Relaxed structures: P63mc ZnO(11-20) on Fm-3m LiBr(100)

1 cell of ZnO(11-20) on 2 of LiBr(100), with [1-100] along [001]; the film is strained by +4.6% and −2.8% in the plane and −0.7% along its normal. The learned potential PET-MAD placed the film on the substrate, for up to three pairs of terminations. DFT then relaxed up to 6 Å on each side of the interface, with the rest of the substrate held and the rest of the film rigid, and the same atoms of each slab alone.

The strained slab of P63mc ZnO(11-20) alone (28 O and 28 Zn atoms), relaxed in r2SCAN+rVV10:
56
Lattice="3.8478 3.8478 0 -3.8478 3.8478 0 0 0 34.56" pbc="T T F"
O 0.377 4.028 6.874
O -0.21 7.288 6.875
Zn 1.851 2.933 7.112
Zn 0.887 5.814 7.11
Zn -0.094 0.764 8.419
Zn -0.795 3.91 8.419
O -1.555 2.105 8.464
O -2.136 5.373 8.462
Zn 1.802 2.67 10.089
O 0.37 4.046 10.056
Zn 1.145 5.86 10.09
O -0.229 7.294 10.055
Zn -0.127 0.728 11.663
O -1.537 2.126 11.669
Zn -0.762 3.94 11.663
O -2.159 5.352 11.668
Zn 1.793 2.649 13.264
O 0.384 4.054 13.265
Zn 1.162 5.867 13.265
O -0.24 7.278 13.264
Zn -0.131 0.725 14.869
O -1.54 2.13 14.87
Zn -0.762 3.943 14.87
O -2.163 5.354 14.869
Zn 1.793 2.649 16.475
O 0.384 4.054 16.475
Zn 1.162 5.867 16.475
O -0.24 7.278 16.474
Zn -0.131 0.725 18.08
O -1.54 2.13 18.08
Zn -0.762 3.943 18.08
O -2.163 5.354 18.079
Zn 1.793 2.649 19.685
O 0.384 4.054 19.685
Zn 1.162 5.867 19.685
O -0.24 7.278 19.684
Zn -0.131 0.725 21.29
O -1.54 2.13 21.29
Zn -0.762 3.943 21.29
O -2.163 5.354 21.289
Zn 1.793 2.649 22.895
O 0.384 4.054 22.895
Zn 1.162 5.867 22.895
O -0.24 7.278 22.894
Zn -0.127 0.748 24.472
O -1.558 2.126 24.503
Zn -0.784 3.94 24.471
O -2.159 5.372 24.505
Zn 1.826 2.691 26.14
O 0.362 4.032 26.098
Zn 1.124 5.836 26.14
O -0.216 7.299 26.099
Zn -0.076 1.011 27.449
Zn -1.042 3.892 27.451
O -1.552 2.106 27.684
O -2.137 5.368 27.686
